Relaxed structures: MgAgBi

The outermost plane of Ag on both faces of a (110) film of MgAgBi was replaced by Cu, Au or Hg. The film has 15 atoms in its cell. They relaxed, at the in-plane lattice that an earlier step gave it.

A (110) film of MgAgBi, about 12 Å thick, relaxed in PBEsol:
15
Lattice="6.636 0 0 0 4.6923 0 0 0 22.3807" pbc="T T F"
Bi 0.075 2.346 6.282
Ag 5.119 0 6.606
Mg 3.605 2.346 6.851
Bi 3.204 0 8.849
Mg 6.595 0 8.836
Ag 1.489 2.346 8.8
Ag 4.885 0 11.19
Mg 3.159 2.346 11.19
Bi 6.53 2.346 11.19
Bi 3.204 0 13.532
Mg 6.595 0 13.545
Ag 1.489 2.346 13.581
Mg 3.605 2.346 15.53
Ag 5.119 0 15.774
Bi 0.075 2.346 16.099

A (110) film of MgAgBi, about 12 Å thick, with Cu for the outermost Ag, relaxed in PBEsol:
15
Lattice="6.636 0 0 0 4.6923 0 0 0 22.8164" pbc="T T F"
Bi 6.545 2.346 6.558
Cu 5.161 0 7.012
Mg 3.707 2.346 7.199
Bi 3.22 0 9.032
Ag 1.497 2.346 9.003
Mg 6.608 0 9.091
Ag 4.87 0 11.408
Mg 3.142 2.346 11.408
Bi 6.53 2.346 11.408
Mg 6.608 0 13.725
Bi 3.22 0 13.784
Ag 1.497 2.346 13.813
Mg 3.707 2.346 15.617
Cu 5.161 0 15.804
Bi 6.545 2.346 16.258

A (110) film of MgAgBi, about 12 Å thick, with Au for the outermost Ag, relaxed in PBEsol:
15
Lattice="6.636 0 0 0 4.6923 0 0 0 22.8164" pbc="T T F"
Bi 0.077 2.346 6.443
Au 5.137 0 6.919
Mg 3.696 2.346 7.092
Ag 1.47 2.346 8.969
Bi 3.16 0 9.082
Mg 6.577 0 9.099
Ag 4.855 0 11.408
Mg 3.135 2.346 11.408
Bi 6.523 2.346 11.408
Bi 3.16 0 13.735
Mg 6.577 0 13.718
Ag 1.47 2.346 13.847
Mg 3.696 2.346 15.725
Au 5.137 0 15.897
Bi 0.077 2.346 16.374

A (110) film of MgAgBi, about 12 Å thick, with Hg for the outermost Ag, relaxed in PBEsol:
15
Lattice="6.636 0 0 0 4.6923 0 0 0 22.8164" pbc="T T F"
Hg 4.865 0 6.359
Bi 0.16 2.346 6.596
Mg 3.293 2.346 6.717
Mg 6.597 0 8.865
Bi 3.315 0 9.144
Ag 1.632 2.346 9.07
Ag 5.061 0 11.408
Bi 0.003 2.346 11.408
Mg 3.321 2.346 11.408
Bi 3.315 0 13.673
Ag 1.632 2.346 13.746
Mg 6.597 0 13.951
Mg 3.293 2.346 16.1
Bi 0.16 2.346 16.22
Hg 4.865 0 16.457
